Relaxed structures from a DFT study of an adlayer of NH on Co/Si-terminated CoSi(100)

They can include metastable forms and reference structures, such as a clean host or a free molecule. Learned potentials proposed many of the starting structures, and made any amorphous part.

A slab (Co48H12N12Si48), relaxed in rev-vdW-DF2 with the first 48 atoms held:
120
Lattice="12.4992 0 0 -3.1248 9.3744 0 0 0 25" pbc="T T F"
Co 0 2.219 6
Co 6.25 2.219 6
Co 3.125 5.344 6
Co 9.374 5.344 6
Co 0 8.469 6
Co 6.25 8.469 6
Si 0.983 0 6.055
Si 7.232 0 6.055
Si 4.107 3.125 6.055
Si 10.357 3.125 6.055
Si 0.983 6.25 6.055
Si 7.232 6.25 6.055
Si 4.687 0.58 6.874
Si 10.937 0.58 6.874
Co 2.468 1.562 6.929
Co 8.718 1.562 6.929
Si 1.562 3.704 6.874
Si 7.812 3.704 6.874
Co -0.657 4.687 6.929
Co 5.593 4.687 6.929
Si -1.562 6.829 6.874
Si 4.687 6.829 6.874
Co 2.468 7.812 6.929
Co 8.718 7.812 6.929
Co 4.687 2.468 8.21
Co 10.937 2.468 8.21
Co 1.562 5.593 8.21
Co 7.812 5.593 8.21
Co -1.562 8.718 8.21
Co 4.687 8.718 8.21
Si 0.58 1.562 8.264
Si 6.829 1.562 8.264
Si 3.704 4.687 8.264
Si 9.954 4.687 8.264
Si 0.58 7.812 8.264
Si 6.829 7.812 8.264
Co 5.344 0 9.139
Co 11.594 0 9.139
Si 3.125 0.983 9.084
Si 9.374 0.983 9.084
Co 2.219 3.125 9.139
Co 8.469 3.125 9.139
Si 0 4.107 9.084
Si 6.25 4.107 9.084
Co -0.906 6.25 9.139
Co 5.344 6.25 9.139
Si 3.125 7.232 9.084
Si 9.374 7.232 9.084
Co -0.007 2.227 10.42
Co 6.242 2.227 10.42
Co 3.118 5.352 10.42
Co 9.367 5.352 10.42
Co -0.007 8.476 10.42
Co 6.242 8.477 10.42
Si 0.982 0.004 10.493
Si 7.231 0.004 10.493
Si 4.107 3.129 10.493
Si 10.356 3.129 10.493
Si 0.982 6.254 10.493
Si 7.231 6.254 10.493
Si 4.662 0.591 11.254
Si 10.911 0.591 11.254
Si 1.537 3.716 11.254
Si 7.787 3.716 11.254
Si -1.588 6.84 11.255
Si 4.662 6.84 11.255
Co 2.47 1.565 11.404
Co 8.719 1.565 11.404
Co -0.654 4.689 11.404
Co 5.595 4.689 11.404
Co 2.47 7.814 11.404
Co 8.719 7.814 11.404
Co 4.765 2.432 12.684
Co 11.015 2.432 12.684
Co 1.641 5.557 12.685
Co 7.89 5.557 12.685
Co -1.485 8.682 12.684
Co 4.764 8.682 12.684
Si 0.608 1.568 12.794
Si 6.858 1.568 12.795
Si 3.734 4.692 12.794
Si 9.983 4.693 12.795
Si 0.608 7.819 12.794
Si 6.858 7.819 12.795
Co 5.28 0.125 13.397
Co 11.53 0.125 13.397
Co 2.156 3.249 13.397
Co 8.406 3.249 13.398
Co -0.968 6.375 13.397
Co 5.282 6.375 13.397
Si 2.91 0.989 13.605
Si 9.159 0.989 13.605
Si -0.215 4.114 13.605
Si 6.035 4.114 13.605
Si 2.908 7.238 13.605
Si 9.159 7.239 13.605
N 4.377 1.459 14.38
N 10.627 1.459 14.38
N 1.534 1.741 14.436
N 7.783 1.741 14.436
N 1.252 4.583 14.38
N 7.502 4.583 14.381
N -1.591 4.866 14.436
N 4.659 4.867 14.436
N -1.873 7.708 14.38
N 4.376 7.707 14.38
N 1.533 7.992 14.436
N 7.784 7.991 14.437
H 4.569 1.793 15.327
H 10.819 1.792 15.327
H 1.444 4.917 15.327
H 7.695 4.917 15.327
H -1.68 8.042 15.327
H 4.568 8.042 15.326
H 1.181 1.876 15.388
H 7.43 1.876 15.388
H 4.307 5.002 15.388
H 10.555 5.001 15.388
H 1.18 8.127 15.388
H 7.431 8.127 15.389

A slab (Co48H12N12Si48), relaxed in rev-vdW-DF2 with the first 48 atoms held:
120
Lattice="12.4992 0 0 -3.1248 9.3744 0 0 0 25" pbc="T T F"
Co 0 2.219 6
Co 6.25 2.219 6
Co 3.125 5.344 6
Co 9.374 5.344 6
Co 0 8.469 6
Co 6.25 8.469 6
Si 0.983 0 6.055
Si 7.232 0 6.055
Si 4.107 3.125 6.055
Si 10.357 3.125 6.055
Si 0.983 6.25 6.055
Si 7.232 6.25 6.055
Si 4.687 0.58 6.874
Si 10.937 0.58 6.874
Co 2.468 1.562 6.929
Co 8.718 1.562 6.929
Si 1.562 3.704 6.874
Si 7.812 3.704 6.874
Co -0.657 4.687 6.929
Co 5.593 4.687 6.929
Si -1.562 6.829 6.874
Si 4.687 6.829 6.874
Co 2.468 7.812 6.929
Co 8.718 7.812 6.929
Co 4.687 2.468 8.21
Co 10.937 2.468 8.21
Co 1.562 5.593 8.21
Co 7.812 5.593 8.21
Co -1.562 8.718 8.21
Co 4.687 8.718 8.21
Si 0.58 1.562 8.264
Si 6.829 1.562 8.264
Si 3.704 4.687 8.264
Si 9.954 4.687 8.264
Si 0.58 7.812 8.264
Si 6.829 7.812 8.264
Co 5.344 0 9.139
Co 11.594 0 9.139
Si 3.125 0.983 9.084
Si 9.374 0.983 9.084
Co 2.219 3.125 9.139
Co 8.469 3.125 9.139
Si 0 4.107 9.084
Si 6.25 4.107 9.084
Co -0.906 6.25 9.139
Co 5.344 6.25 9.139
Si 3.125 7.232 9.084
Si 9.374 7.232 9.084
Co 6.238 2.206 10.412
Co -0.004 2.252 10.418
Co 3.118 5.377 10.413
Co 9.373 5.352 10.419
Co 0.018 8.477 10.407
Co 6.246 8.486 10.385
Si 0.989 0.013 10.458
Si 4.102 3.114 10.494
Si 10.354 3.137 10.518
Si 0.978 6.279 10.505
Si 7.228 6.266 10.511
Si 4.111 9.356 10.52
Si 7.771 3.667 11.24
Si 10.914 0.543 11.278
Si 4.661 0.574 11.271
Si 1.541 3.74 11.25
Si 4.702 6.837 11.274
Si -1.623 6.857 11.317
Co 8.719 7.825 11.321
Co 8.734 1.525 11.413
Co 2.482 1.584 11.381
Co 5.544 4.659 11.37
Co 2.476 7.815 11.431
Co -0.673 4.757 11.451
Co 7.826 5.435 12.596
Co -1.485 8.74 12.565
Co 4.791 2.418 12.693
Co 11.024 2.398 12.665
Co 1.665 5.581 12.673
Co 4.893 8.649 12.693
Si 6.893 1.546 12.83
Si 0.63 1.615 12.755
Si 3.767 4.717 12.805
Si 9.934 4.815 12.796
Si 0.541 7.773 12.892
Si 7.216 7.644 13.031
Co 5.286 0.132 13.407
Co 11.64 0.123 13.443
Co 8.45 3.21 13.384
Co 2.182 3.301 13.39
Co 5.418 6.39 13.404
Si 9.215 0.941 13.627
Si 2.881 0.962 13.613
Si -0.259 4.107 13.582
Si 6.087 4.093 13.58
Co -1.116 6.419 13.646
Si 2.921 7.263 13.611
N 1.207 4.601 14.343
N 4.431 7.671 14.349
Si -2.557 7.985 14.325
N 10.672 1.45 14.388
N 4.36 1.452 14.365
N 1.553 1.818 14.402
N 7.559 4.542 14.365
N 10.846 4.773 14.443
N 4.728 4.888 14.407
N 7.841 1.707 14.452
N 1.562 8.011 14.455
N 8.182 7.903 14.612
H 4.537 1.756 15.325
H 10.856 1.806 15.327
H 1.365 4.938 15.296
H 7.784 4.958 15.272
H 4.606 8.012 15.296
H 1.177 1.907 15.35
H 7.508 1.877 15.406
H 10.496 4.777 15.405
H 4.387 5.028 15.362
N -1.42 7.359 15.425
H 1.119 8.08 15.377
H 7.757 8.119 15.523
H -1.768 6.719 16.154

A slab (Co48H12N12Si48), relaxed in rev-vdW-DF2 with the first 48 atoms held:
120
Lattice="12.4992 0 0 -3.1248 9.3744 0 0 0 25" pbc="T T F"
Co 0 2.219 6
Co 6.25 2.219 6
Co 3.125 5.344 6
Co 9.374 5.344 6
Co 0 8.469 6
Co 6.25 8.469 6
Si 0.983 0 6.055
Si 7.232 0 6.055
Si 4.107 3.125 6.055
Si 10.357 3.125 6.055
Si 0.983 6.25 6.055
Si 7.232 6.25 6.055
Si 4.687 0.58 6.874
Si 10.937 0.58 6.874
Co 2.468 1.562 6.929
Co 8.718 1.562 6.929
Si 1.562 3.704 6.874
Si 7.812 3.704 6.874
Co -0.657 4.687 6.929
Co 5.593 4.687 6.929
Si -1.562 6.829 6.874
Si 4.687 6.829 6.874
Co 2.468 7.812 6.929
Co 8.718 7.812 6.929
Co 4.687 2.468 8.21
Co 10.937 2.468 8.21
Co 1.562 5.593 8.21
Co 7.812 5.593 8.21
Co -1.562 8.718 8.21
Co 4.687 8.718 8.21
Si 0.58 1.562 8.264
Si 6.829 1.562 8.264
Si 3.704 4.687 8.264
Si 9.954 4.687 8.264
Si 0.58 7.812 8.264
Si 6.829 7.812 8.264
Co 5.344 0 9.139
Co 11.594 0 9.139
Si 3.125 0.983 9.084
Si 9.374 0.983 9.084
Co 2.219 3.125 9.139
Co 8.469 3.125 9.139
Si 0 4.107 9.084
Si 6.25 4.107 9.084
Co -0.906 6.25 9.139
Co 5.344 6.25 9.139
Si 3.125 7.232 9.084
Si 9.374 7.232 9.084
Co -0.005 2.243 10.406
Co 6.242 2.225 10.422
Co 3.116 5.359 10.418
Co 9.378 5.359 10.421
Co 0.028 8.469 10.391
Co 6.235 8.481 10.414
Si 0.992 0.004 10.453
Si 4.107 3.122 10.496
Si 10.353 3.135 10.495
Si 0.981 6.266 10.502
Si 7.234 6.257 10.508
Si 4.1 9.372 10.509
Si 1.543 3.726 11.246
Si 4.655 0.577 11.269
Si 10.912 0.565 11.259
Si 7.784 3.726 11.256
Si -1.579 6.827 11.292
Si 4.663 6.838 11.26
Co 2.477 1.57 11.384
Co 8.711 1.559 11.412
Co -0.658 4.719 11.418
Co 5.584 4.683 11.393
Co 2.448 7.812 11.433
Co 8.707 7.803 11.393
Co -1.528 8.687 12.523
Co 11.012 2.407 12.638
Si 0.615 1.58 12.741
Co 4.761 2.428 12.689
Co 1.647 5.556 12.694
Co 7.922 5.563 12.671
Co 4.798 8.664 12.694
Si 6.85 1.577 12.803
Si 3.742 4.683 12.803
Si 9.995 4.71 12.805
Si 0.512 7.799 12.897
Si 6.938 7.77 12.858
Co 5.279 0.127 13.408
Co 11.597 0.137 13.406
Co 2.163 3.229 13.391
Co 8.4 3.26 13.398
Co 5.302 6.371 13.394
Si 2.856 0.903 13.605
Si 9.136 0.981 13.606
Si -0.155 4.073 13.553
Si 6.07 4.123 13.592
Co -1.073 6.372 13.617
Si 2.888 7.247 13.617
Si 9.4 7.425 13.787
N 10.619 1.445 14.345
N 4.325 1.444 14.352
N 1.506 1.713 14.405
N 7.782 1.754 14.444
N 1.277 4.575 14.378
N 7.53 4.618 14.379
N -1.545 4.7 14.429
N 4.685 4.862 14.426
N 4.379 7.683 14.372
N 1.531 8.001 14.464
N 7.839 7.993 14.451
N -1.971 7.219 15.096
H 4.491 1.746 15.316
H 10.805 1.762 15.298
H 1.447 4.895 15.333
H 7.732 4.941 15.328
H 4.571 8.001 15.325
H 1.127 1.777 15.354
H 7.428 1.877 15.397
H 10.619 4.694 15.397
H 4.34 4.997 15.382
H 1.149 8.114 15.407
H 7.512 8.179 15.405
H 10.267 6.541 15.83

A slab (Co48H12N12Si48), relaxed in rev-vdW-DF2 with the first 48 atoms held:
120
Lattice="12.4992 0 0 -3.1248 9.3744 0 0 0 25" pbc="T T F"
Co 0 2.219 6
Co 6.25 2.219 6
Co 3.125 5.344 6
Co 9.374 5.344 6
Co 0 8.469 6
Co 6.25 8.469 6
Si 0.983 0 6.055
Si 7.232 0 6.055
Si 4.107 3.125 6.055
Si 10.357 3.125 6.055
Si 0.983 6.25 6.055
Si 7.232 6.25 6.055
Si 4.687 0.58 6.874
Si 10.937 0.58 6.874
Co 2.468 1.562 6.929
Co 8.718 1.562 6.929
Si 1.562 3.704 6.874
Si 7.812 3.704 6.874
Co -0.657 4.687 6.929
Co 5.593 4.687 6.929
Si -1.562 6.829 6.874
Si 4.687 6.829 6.874
Co 2.468 7.812 6.929
Co 8.718 7.812 6.929
Co 4.687 2.468 8.21
Co 10.937 2.468 8.21
Co 1.562 5.593 8.21
Co 7.812 5.593 8.21
Co -1.562 8.718 8.21
Co 4.687 8.718 8.21
Si 0.58 1.562 8.264
Si 6.829 1.562 8.264
Si 3.704 4.687 8.264
Si 9.954 4.687 8.264
Si 0.58 7.812 8.264
Si 6.829 7.812 8.264
Co 5.344 0 9.139
Co 11.594 0 9.139
Si 3.125 0.983 9.084
Si 9.374 0.983 9.084
Co 2.219 3.125 9.139
Co 8.469 3.125 9.139
Si 0 4.107 9.084
Si 6.25 4.107 9.084
Co -0.906 6.25 9.139
Co 5.344 6.25 9.139
Si 3.125 7.232 9.084
Si 9.374 7.232 9.084
Co 0.022 2.241 10.407
Co 6.234 2.244 10.397
Co 3.113 5.342 10.423
Co 9.386 5.36 10.42
Co -0.014 8.49 10.421
Co 6.254 8.471 10.41
Si 0.984 0.04 10.529
Si 7.223 0.001 10.474
Si 4.098 3.124 10.506
Si 10.371 3.157 10.458
Si 0.973 6.231 10.508
Si 7.24 6.248 10.49
Si 4.674 0.599 11.242
Si 10.951 0.589 11.239
Si 4.656 6.829 11.237
Co 8.659 1.567 11.325
Si 1.512 3.67 11.327
Si 7.795 3.703 11.267
Si -1.585 6.871 11.26
Co 5.609 4.683 11.404
Co 2.444 7.806 11.387
Co 8.734 7.8 11.387
Co 2.476 1.574 11.458
Co -0.633 4.685 11.485
Co 10.845 2.408 12.524
Co 4.746 8.659 12.616
Co 4.862 2.426 12.676
Co 7.904 5.539 12.678
Co 1.672 5.553 12.691
Co -1.494 8.751 12.731
Si 3.753 4.689 12.78
Si 10.003 4.705 12.793
Si 6.842 7.795 12.751
Si 0.621 7.857 12.801
Si 6.976 1.535 12.853
Si 0.588 1.518 13.219
Co 5.352 0.117 13.376
Co 11.343 0.104 13.428
Co 8.467 3.249 13.441
Co 5.281 6.37 13.387
Co -0.974 6.468 13.399
Si 9.334 0.953 13.46
Co 2.193 3.263 13.456
Si 3.09 1.012 13.609
Si 6.056 4.115 13.608
Si 2.942 7.237 13.58
Si 9.123 7.271 13.614
Si -0.191 4.221 13.773
N -0.579 2.56 14.165
N 4.565 1.491 14.385
N 7.517 4.561 14.396
N 1.336 4.666 14.431
N 4.675 4.859 14.433
N -1.625 5.001 14.432
N 4.404 7.728 14.356
N -1.9 7.764 14.374
N 1.576 7.992 14.427
N 8.039 1.677 14.455
N 7.744 7.94 14.475
N 1.824 1.707 14.595
H 11.461 2.279 15.037
H 4.793 1.827 15.322
H 7.683 4.902 15.344
H 1.605 5.06 15.334
H -1.718 8.088 15.327
H 4.6 8.091 15.291
H 7.757 1.697 15.439
H 4.319 4.983 15.384
H 10.473 5.13 15.365
H 7.328 7.934 15.408
H 1.252 8.147 15.386
H 1.655 1.9 15.586

A slab (Co48H18N18Si48), relaxed in rev-vdW-DF2 with the first 48 atoms held:
132
Lattice="12.4992 0 0 -3.1248 9.3744 0 0 0 25" pbc="T T F"
Co 0 2.219 6
Co 6.25 2.219 6
Co 3.125 5.344 6
Co 9.374 5.344 6
Co 0 8.469 6
Co 6.25 8.469 6
Si 0.983 0 6.055
Si 7.232 0 6.055
Si 4.107 3.125 6.055
Si 10.357 3.125 6.055
Si 0.983 6.25 6.055
Si 7.232 6.25 6.055
Si 4.687 0.58 6.874
Si 10.937 0.58 6.874
Co 2.468 1.562 6.929
Co 8.718 1.562 6.929
Si 1.562 3.704 6.874
Si 7.812 3.704 6.874
Co -0.657 4.687 6.929
Co 5.593 4.687 6.929
Si -1.562 6.829 6.874
Si 4.687 6.829 6.874
Co 2.468 7.812 6.929
Co 8.718 7.812 6.929
Co 4.687 2.468 8.21
Co 10.937 2.468 8.21
Co 1.562 5.593 8.21
Co 7.812 5.593 8.21
Co -1.562 8.718 8.21
Co 4.687 8.718 8.21
Si 0.58 1.562 8.264
Si 6.829 1.562 8.264
Si 3.704 4.687 8.264
Si 9.954 4.687 8.264
Si 0.58 7.812 8.264
Si 6.829 7.812 8.264
Co 5.344 0 9.139
Co 11.594 0 9.139
Si 3.125 0.983 9.084
Si 9.374 0.983 9.084
Co 2.219 3.125 9.139
Co 8.469 3.125 9.139
Si 0 4.107 9.084
Si 6.25 4.107 9.084
Co -0.906 6.25 9.139
Co 5.344 6.25 9.139
Si 3.125 7.232 9.084
Si 9.374 7.232 9.084
Co 0.025 2.248 10.417
Co 3.126 5.354 10.386
Co -0.013 8.435 10.445
Co 6.267 8.485 10.424
Si -2.121 9.369 10.415
Co 6.265 2.193 10.456
Si 10.384 3.147 10.473
Si 4.121 3.167 10.491
Co 9.371 5.291 10.479
Si 0.997 6.248 10.497
Si 7.225 6.219 10.463
Si 4.125 9.365 10.467
Si 4.652 0.585 11.28
Si 10.951 0.554 11.265
Co 2.495 1.579 11.251
Si 7.733 3.652 11.338
Si 1.608 3.751 11.303
Si -1.583 6.818 11.311
Co 2.454 7.836 11.268
Co 8.736 7.784 11.251
Co -0.565 4.711 11.421
Co 5.535 4.741 11.446
Si 4.566 6.775 11.378
Co 8.709 1.603 11.49
Co 11.125 2.438 12.537
Co 4.833 8.632 12.504
Si 0.677 1.413 12.582
Co 4.705 2.394 12.574
Si 10.011 4.762 12.648
Co 7.855 5.448 12.597
Si 6.92 7.672 12.622
Si 0.54 8.061 12.649
Co -1.635 8.681 12.585
Co 1.768 5.722 12.674
Si 6.791 1.43 12.768
Si 3.858 4.478 13.121
Co 2.139 3.181 13.399
Co 8.416 9.294 13.382
Si 9.618 1.316 13.637
Si 0.258 4.388 13.744
Co -1.214 6.273 13.693
N 6.772 0.048 13.846
Co 4.877 0.106 13.766
N 9.974 3.423 13.782
Co 4.86 6.464 13.802
N 0.544 6.75 13.778
N 6.449 8.953 13.802
N 0.214 2.594 13.861
Co 8.135 3.043 13.853
N 9.317 5.967 13.924
N 6.764 6.368 13.929
N 6.188 2.733 13.95
N 2.976 6.534 14.02
N -0.272 9.273 13.985
Si 3.319 1.587 14.201
Si 9.673 7.688 14.191
Si 6.439 4.532 14.286
H 10.452 3.734 14.669
N 4.758 4.752 14.717
H 0.905 6.989 14.719
H 0.184 2.216 14.82
H 5.965 2.267 14.844
H 9.039 5.429 14.788
H 2.763 5.91 14.819
H 7.255 6.72 14.771
H 6.331 8.611 14.764
Si 3.341 8.074 14.919
H -0.352 8.759 14.874
N -0.709 4.913 15.072
N 8.858 1.691 15.215
N 8.742 8.52 15.323
N 2.548 2.457 15.409
N 7.721 4.294 15.404
H 8.232 0.98 15.602
N 4.675 7.326 15.617
N 1.859 8.584 15.565
H 4.448 5.034 15.656
H 9.315 2.244 15.94
H -0.258 5.361 15.876
H 3.05 3.134 15.987
H 9.185 9.15 15.999
H 7.539 3.707 16.226
H 5.458 7.691 16.161
H 1.805 9.26 16.333

A slab (Co48H18N18Si48), relaxed in rev-vdW-DF2 with the first 48 atoms held:
132
Lattice="12.4992 0 0 -3.1248 9.3744 0 0 0 25" pbc="T T F"
Co 0 2.219 6
Co 6.25 2.219 6
Co 3.125 5.344 6
Co 9.374 5.344 6
Co 0 8.469 6
Co 6.25 8.469 6
Si 0.983 0 6.055
Si 7.232 0 6.055
Si 4.107 3.125 6.055
Si 10.357 3.125 6.055
Si 0.983 6.25 6.055
Si 7.232 6.25 6.055
Si 4.687 0.58 6.874
Si 10.937 0.58 6.874
Co 2.468 1.562 6.929
Co 8.718 1.562 6.929
Si 1.562 3.704 6.874
Si 7.812 3.704 6.874
Co -0.657 4.687 6.929
Co 5.593 4.687 6.929
Si -1.562 6.829 6.874
Si 4.687 6.829 6.874
Co 2.468 7.812 6.929
Co 8.718 7.812 6.929
Co 4.687 2.468 8.21
Co 10.937 2.468 8.21
Co 1.562 5.593 8.21
Co 7.812 5.593 8.21
Co -1.562 8.718 8.21
Co 4.687 8.718 8.21
Si 0.58 1.562 8.264
Si 6.829 1.562 8.264
Si 3.704 4.687 8.264
Si 9.954 4.687 8.264
Si 0.58 7.812 8.264
Si 6.829 7.812 8.264
Co 5.344 0 9.139
Co 11.594 0 9.139
Si 3.125 0.983 9.084
Si 9.374 0.983 9.084
Co 2.219 3.125 9.139
Co 8.469 3.125 9.139
Si 0 4.107 9.084
Si 6.25 4.107 9.084
Co -0.906 6.25 9.139
Co 5.344 6.25 9.139
Si 3.125 7.232 9.084
Si 9.374 7.232 9.084
Co 0.022 2.232 10.36
Co 6.218 2.187 10.437
Co 9.353 5.329 10.445
Co 3.17 5.352 10.404
Si 1.015 6.225 10.439
Co 0.032 8.455 10.407
Si 0.999 0.013 10.492
Si 7.241 0.009 10.452
Si 4.102 3.092 10.451
Si 10.363 3.104 10.45
Si 7.243 6.285 10.528
Co 6.283 8.479 10.49
Si 4.636 0.53 11.331
Si 11.003 0.678 11.323
Co 8.726 1.577 11.285
Si 1.481 3.637 11.345
Si 7.738 3.634 11.336
Co -0.657 4.684 11.256
Co 5.613 4.699 11.278
Si -1.584 6.762 11.293
Si 4.696 6.84 11.32
Co 2.401 1.566 11.411
Co 2.478 7.825 11.373
Co 8.751 7.892 11.433
Co 11.189 2.53 12.535
Co 1.757 5.515 12.482
Co -1.435 8.569 12.534
Co 4.602 2.341 12.614
Si 3.786 4.495 12.598
Si 9.957 4.539 12.639
Co 7.823 5.46 12.643
Co 4.655 8.796 12.602
Si 6.769 1.478 12.713
Si 0.632 7.633 12.663
Si 6.847 8.284 12.717
Si 0.829 1.317 13.202
Co 5.231 6.185 13.545
Co 2.138 3.128 13.601
Co -1.209 6.123 13.729
N 6.912 6.836 13.669
Co 2.174 9.323 13.705
Co 11.531 0.211 13.762
Co 8.049 3.021 13.756
N 0.098 3.118 13.822
N 3.298 5.786 13.761
Si 9.584 7.605 13.791
N 6.07 2.757 13.925
N 9.929 3.199 13.925
N 9.358 5.832 13.857
Si 3.513 7.513 13.93
N 0.065 8.862 13.869
N 0.67 6.245 13.96
N 6.122 9.368 14.023
Si 6.452 4.431 14.197
Si 3.467 1.25 14.252
H 7.301 6.956 14.622
N 1.83 1.495 14.749
H -0.261 2.55 14.682
H 10.382 3.751 14.735
Si 0.436 4.606 14.737
H 2.996 5.291 14.678
H 1.177 6.779 14.732
Si 9.651 1.589 14.78
H 5.79 2.204 14.822
H 9.189 5.472 14.805
H -0.123 8.406 14.777
H 5.959 8.758 14.843
N 2.511 7.988 15.2
N 8.825 8.191 15.191
N 4.77 1.118 15.343
N 1.98 4.223 15.32
N 11.247 1.355 15.352
N -1.087 5.006 15.399
N 5.556 5.244 15.357
N 8.208 2.039 15.53
H 1.467 1.808 15.651
H 9.438 8.64 15.88
H 2.921 8.516 15.975
H 5.958 5.876 16.052
H 4.682 0.548 16.187
H 11.352 0.788 16.199
H 2.228 3.756 16.192
H -1.157 5.614 16.222
H 8.239 2.732 16.285

A slab (Co48H18N18Si48), relaxed in rev-vdW-DF2 with the first 48 atoms held:
132
Lattice="12.4992 0 0 -3.1248 9.3744 0 0 0 25" pbc="T T F"
Co 0 2.219 6
Co 6.25 2.219 6
Co 3.125 5.344 6
Co 9.374 5.344 6
Co 0 8.469 6
Co 6.25 8.469 6
Si 0.983 0 6.055
Si 7.232 0 6.055
Si 4.107 3.125 6.055
Si 10.357 3.125 6.055
Si 0.983 6.25 6.055
Si 7.232 6.25 6.055
Si 4.687 0.58 6.874
Si 10.937 0.58 6.874
Co 2.468 1.562 6.929
Co 8.718 1.562 6.929
Si 1.562 3.704 6.874
Si 7.812 3.704 6.874
Co -0.657 4.687 6.929
Co 5.593 4.687 6.929
Si -1.562 6.829 6.874
Si 4.687 6.829 6.874
Co 2.468 7.812 6.929
Co 8.718 7.812 6.929
Co 4.687 2.468 8.21
Co 10.937 2.468 8.21
Co 1.562 5.593 8.21
Co 7.812 5.593 8.21
Co -1.562 8.718 8.21
Co 4.687 8.718 8.21
Si 0.58 1.562 8.264
Si 6.829 1.562 8.264
Si 3.704 4.687 8.264
Si 9.954 4.687 8.264
Si 0.58 7.812 8.264
Si 6.829 7.812 8.264
Co 5.344 0 9.139
Co 11.594 0 9.139
Si 3.125 0.983 9.084
Si 9.374 0.983 9.084
Co 2.219 3.125 9.139
Co 8.469 3.125 9.139
Si 0 4.107 9.084
Si 6.25 4.107 9.084
Co -0.906 6.25 9.139
Co 5.344 6.25 9.139
Si 3.125 7.232 9.084
Si 9.374 7.232 9.084
Co 0 2.174 10.434
Co 6.266 2.222 10.365
Co 9.406 5.352 10.377
Si 7.25 6.211 10.434
Co 6.281 8.47 10.409
Si 1.01 0.011 10.461
Si 7.253 0.046 10.485
Si 4.117 3.107 10.457
Si 10.348 3.111 10.482
Co 3.077 5.336 10.451
Si 0.985 6.301 10.516
Co 0.044 8.504 10.516
Co 5.566 4.685 11.237
Si 10.895 0.52 11.33
Si 1.484 3.668 11.341
Co -0.641 4.66 11.25
Si -1.517 6.778 11.281
Si 4.663 6.822 11.259
Si 4.755 0.655 11.351
Co 2.533 1.628 11.417
Co 8.687 1.612 11.434
Si 7.7 3.64 11.363
Co 8.694 7.791 11.395
Co 2.474 7.923 11.425
Co 7.97 5.513 12.465
Co 4.821 8.658 12.518
Co 11.039 2.336 12.573
Co 4.97 2.522 12.585
Si 3.71 4.713 12.59
Co 1.526 5.544 12.617
Co -1.673 8.639 12.563
Si 0.608 1.393 12.697
Si 9.996 4.567 12.712
Si 6.853 7.644 12.719
Si 0.581 8.134 12.802
Si 7.114 1.314 13.205
Si 9.511 6.975 13.444
Co -1.02 6.035 13.457
Co 5.043 6.215 13.589
Co 1.906 3.004 13.703
Co 8.462 9.249 13.655
Co 5.303 0.232 13.804
Co 8.135 3.289 13.752
N 3.721 3.41 13.795
N 3.069 5.979 13.78
N 0.641 6.744 13.85
N -0.024 2.76 13.893
N 6.221 3.293 13.942
N 6.896 6.28 13.861
Si 3.409 7.713 13.865
N 6.352 8.946 13.886
Si 3.385 1.472 14.025
N 9.989 3.163 13.979
N -0.401 9.171 13.97
Si 9.777 1.331 14.32
Si 0.178 4.397 14.588
H -0.313 2.131 14.74
H 5.913 2.688 14.749
H 4.108 3.762 14.698
H 2.941 5.578 14.719
N 8.078 1.564 14.753
H 10.412 3.67 14.804
Si 6.576 4.848 14.829
H 1.087 6.894 14.772
H 6.131 8.469 14.776
H -0.475 8.704 14.885
N 8.948 7.745 14.955
N 4.61 1.34 15.247
N 11.164 1.02 15.291
N -1.163 5.138 15.308
N 2.646 8.301 15.258
N 1.571 3.862 15.378
N 5.06 5.329 15.436
H 8.137 7.343 15.437
N 7.96 4.183 15.54
H 9.675 8.025 15.616
H 7.774 1.942 15.661
H 8.765 4.775 15.774
H 4.451 0.714 16.045
H 2.284 4.309 15.955
H 3.165 8.847 15.951
H 11.119 0.448 16.138
H -0.993 5.753 16.111
H 5.01 6.053 16.162
